Relaxed point defects in Sr4Ti3O10 (I4/mmm)

Each is one defect in a periodic cell, named by the atoms that it adds and removes. Nearby atoms may have rearranged, and its site needn't be the most stable one. Unless it was free, the lattice is the bulk crystal's, which may come from another functional.

Sc in place of one Ti atom (O50ScSr20Ti14, charge +1), loosely relaxed in r2SCAN:
85
Lattice="7.8094 3.9047 0 3.9047 -7.8094 0 1.9524 1.9524 -14.0727" pbc="T T T"
O 7.767 -2.118 -14.063
Ti 5.869 -1.895 -14.02
O 11.743 1.801 -14.033
O 5.858 3.856 -14.048
O 9.802 3.774 -13.912
O 5.873 -4.117 -13.425
O 5.873 -5.181 -12.325
Sr 7.762 3.849 -12.159
Sr 7.956 -3.828 -12.081
O 9.749 -1.914 -12.112
O 5.873 -1.826 -12.055
Sr 3.961 -0.024 -12.129
Sr 7.81 0.013 -12.127
Sr 11.568 0.04 -12.098
O 9.724 1.837 -12.093
O 5.882 1.903 -12.129
O 9.759 4.006 -10.382
O 9.786 -3.88 -10.192
O 3.901 -1.905 -10.166
O 11.753 -1.89 -10.214
O 3.871 2.005 -10.224
Ti 9.752 2.011 -10.17
Ti 5.868 -1.927 -10.096
O 7.826 -1.925 -10.129
Ti 9.779 -1.915 -10.135
O 5.858 0.045 -10.116
O 9.757 0.03 -10.094
Ti 5.853 1.957 -10.131
O 7.801 1.996 -10.145
Ti 5.858 -5.783 -9.988
O 5.861 -3.855 -9.984
Sr 3.852 -3.815 -8.359
Sr 7.876 -3.838 -8.359
Sr 3.935 -0.004 -8.362
Sr 7.797 0.03 -8.376
Sr 7.796 3.909 -8.389
O 5.864 -5.942 -8.173
O 9.812 -1.965 -8.188
O 5.809 2.014 -8.192
O 9.776 2.08 -8.212
O 5.848 -1.847 -8.144
O 7.761 -3.913 -5.911
O 3.886 -3.837 -5.899
O 3.923 -0.065 -5.886
O 7.844 0.003 -5.902
O 7.8 3.845 -5.947
Sr 5.873 -5.872 -5.707
Sr 5.842 -1.972 -5.695
Sr 9.749 -1.954 -5.722
Sr 5.853 1.936 -5.72
Sr 9.761 1.948 -5.72
O 3.902 -5.868 -4.073
Ti 3.904 -3.952 -3.963
Ti 7.806 -3.916 -3.973
O 9.74 -3.927 -3.963
O 1.96 -0.028 -3.95
Ti 3.901 -0.035 -3.952
Ti 7.807 -0.002 -3.975
Ti 7.802 3.888 -4.009
O 5.839 -3.936 -3.911
O 7.808 -1.967 -3.904
O 5.872 -0.021 -3.929
O 9.764 -0.02 -3.896
O 3.898 1.927 -3.943
O 7.804 1.942 -3.897
O 3.903 -1.991 -3.808
O 11.703 -3.753 -2.093
Sr 5.9 -5.866 -1.993
O 7.759 -3.957 -1.982
Sr 2.002 -2.027 -1.983
Sr 5.866 -1.97 -1.958
Sr 9.704 -1.973 -1.991
O 3.957 0.017 -1.975
Sr 5.791 1.896 -2.001
O 3.882 -4.174 -1.887
O 7.832 0.007 -1.947
Sc 7.807 3.758 -0.161
O 9.676 -3.984 -0.055
O 3.95 -2.035 -0.089
O 2.042 -0.125 -0.074
Ti 7.81 -3.917 -0.033
O 7.743 -2.016 -0.044
Ti 7.791 -0.053 -0.023
Ti 3.891 0.025 -0.025
O 5.874 -0.045 -0.017

Sc in place of one Ti atom (O100ScSr40Ti29, charge -1), relaxed in r2SCAN:
170
Lattice="11.7141 -3.9047 0 -3.9047 -11.7141 0 1.9524 1.9524 -14.0727" pbc="T T T"
O 5.858 -11.712 -14.066
Ti -1.952 -9.762 -14.055
Ti 1.953 -9.762 -14.056
Ti 5.857 -9.762 -14.06
O 7.811 -9.761 -14.068
Ti 9.763 -9.761 -14.057
O 1.952 -7.811 -14.069
O 5.859 -7.809 -14.065
O 0.002 -5.86 -14.066
Ti 1.952 -5.857 -14.06
O 3.906 -5.86 -14.065
Ti 5.857 -5.857 -14.059
O 7.809 -5.855 -14.063
Ti 9.762 -5.856 -14.058
O 11.712 -5.855 -14.066
O 5.855 -3.906 -14.064
O 9.761 -3.903 -14.067
Ti 1.952 -1.952 -14.057
O 3.903 -1.953 -14.068
Ti 5.857 -1.952 -14.059
Ti 9.761 -1.951 -14.056
O 5.856 -0.002 -14.065
O -1.953 -9.764 -12.185
Sr 3.904 -11.714 -12.124
Sr 7.808 -11.712 -12.125
O 1.981 -9.765 -12.118
O 5.866 -9.763 -12.112
O 9.764 -9.732 -12.118
Sr 0.003 -7.809 -12.124
Sr 3.906 -7.813 -12.126
Sr 7.813 -7.807 -12.125
O 1.951 -5.868 -12.112
O 5.856 -5.858 -12.11
O 9.761 -5.847 -12.111
Sr 0 -3.905 -12.123
Sr 3.9 -3.906 -12.126
Sr 7.808 -3.901 -12.124
Sr 11.711 -3.905 -12.125
O 1.949 -1.981 -12.118
O 5.846 -1.953 -12.112
O 9.731 -1.949 -12.117
Sr 3.905 -0.002 -12.125
O 7.722 -13.667 -10.153
O 9.761 -11.627 -10.155
O 0.087 -9.762 -10.153
O 3.925 -9.752 -10.157
O 7.804 -9.742 -10.153
O 1.972 -7.806 -10.152
O 5.853 -7.805 -10.152
O 9.753 -7.789 -10.156
O 3.909 -5.855 -10.152
O 7.804 -5.861 -10.151
O 1.962 -3.925 -10.157
O 5.859 -3.909 -10.152
O 9.741 -3.909 -10.151
O 3.908 -1.971 -10.152
O 7.788 -1.962 -10.156
O 1.954 -0.087 -10.151
O 1.972 -11.721 -10.15
O 5.837 -11.707 -10.149
Sc -1.952 -9.762 -10.104
Ti 1.961 -9.762 -10.107
Ti 5.859 -9.762 -10.112
Ti 9.76 -9.754 -10.107
Ti 1.951 -5.86 -10.111
Ti 5.856 -5.857 -10.114
Ti 9.762 -5.854 -10.109
O 11.707 -5.875 -10.149
O 0.006 -5.838 -10.149
Ti 1.952 -1.959 -10.107
Ti 5.853 -1.95 -10.111
Ti 9.754 -1.952 -10.105
Sr 3.905 -11.714 -8.359
Sr 7.818 -11.72 -8.354
Sr -0.007 -7.818 -8.355
Sr 3.906 -7.811 -8.361
Sr 7.811 -7.808 -8.361
Sr 0 -3.905 -8.36
Sr 3.902 -3.906 -8.362
Sr 7.807 -3.902 -8.361
Sr 11.721 -3.897 -8.354
Sr 3.897 0.006 -8.354
O 1.995 -9.766 -8.15
O 5.864 -9.756 -8.158
O 9.762 -9.721 -8.15
O 1.956 -5.866 -8.158
O 5.855 -5.857 -8.159
O 9.756 -5.85 -8.157
O 1.95 -1.996 -8.15
O 5.847 -1.957 -8.157
O 9.718 -1.95 -8.149
O -1.953 -9.758 -8.041
O 0.018 -11.73 -5.876
O 3.908 -11.712 -5.878
O 7.797 -11.695 -5.876
O 0.018 -7.799 -5.876
O 3.909 -7.808 -5.878
O 7.805 -7.803 -5.879
O -0.002 -3.91 -5.878
O 3.904 -3.908 -5.88
O 7.803 -3.904 -5.879
O 11.701 -3.919 -5.877
Sr 5.855 -13.666 -5.683
Sr -1.953 -9.763 -5.664
Sr 1.956 -9.764 -5.683
Sr 5.86 -9.762 -5.685
Sr 9.762 -9.757 -5.684
Sr 1.95 -5.858 -5.685
Sr 5.856 -5.855 -5.684
Sr 9.763 -5.855 -5.685
Sr 1.95 -1.955 -5.684
Sr 5.856 -1.951 -5.686
O 7.805 -13.663 -3.9
Ti 0.002 -11.717 -3.927
O 1.957 -11.716 -3.895
Ti 3.906 -11.715 -3.927
O 5.857 -11.713 -3.893
Ti 7.808 -11.711 -3.928
O 0.005 -9.763 -3.898
O 3.905 -9.761 -3.897
O 7.807 -9.756 -3.897
O -1.951 -7.805 -3.899
Ti 0.002 -7.808 -3.929
O 1.956 -7.807 -3.893
Ti 3.906 -7.809 -3.928
O 5.856 -7.808 -3.895
Ti 7.807 -7.807 -3.927
O 9.76 -7.81 -3.898
O 0 -5.858 -3.895
O 3.905 -5.857 -3.896
O 7.808 -5.855 -3.898
Ti -0.001 -3.906 -3.925
O 1.952 -3.905 -3.899
Ti 3.904 -3.905 -3.929
O 5.854 -3.905 -3.899
Ti 7.808 -3.904 -3.926
O 9.757 -3.905 -3.897
Ti 11.713 -3.907 -3.923
O -0.001 -1.957 -3.895
O 3.905 -1.956 -3.895
O 7.81 -1.951 -3.898
O 1.955 -0.005 -3.899
O 11.713 -3.905 -1.964
Sr 5.861 -13.668 -1.914
O 0.012 -11.718 -1.949
O 3.911 -11.712 -1.947
O 7.812 -11.701 -1.95
Sr -1.953 -9.764 -1.915
Sr 1.951 -9.764 -1.915
Sr 5.86 -9.761 -1.913
Sr 9.762 -9.762 -1.914
O 0.002 -7.815 -1.948
O 3.908 -7.809 -1.944
O 7.808 -7.801 -1.947
Sr 1.951 -5.858 -1.912
Sr 5.857 -5.854 -1.912
Sr 9.761 -5.855 -1.914
O -0.002 -3.916 -1.949
O 3.899 -3.907 -1.947
O 7.796 -3.902 -1.95
Sr 1.95 -1.951 -1.915
Sr 5.857 -1.952 -1.913
O 7.809 -13.658 -0.013
O -1.945 -11.713 -0.014
O 1.958 -11.713 -0.003
O 7.811 -9.755 -0.003
O -0.001 -5.863 -0.003
O 5.851 -3.905 -0.002
O 9.753 -3.905 -0.013
O 0.001 -1.961 -0.013
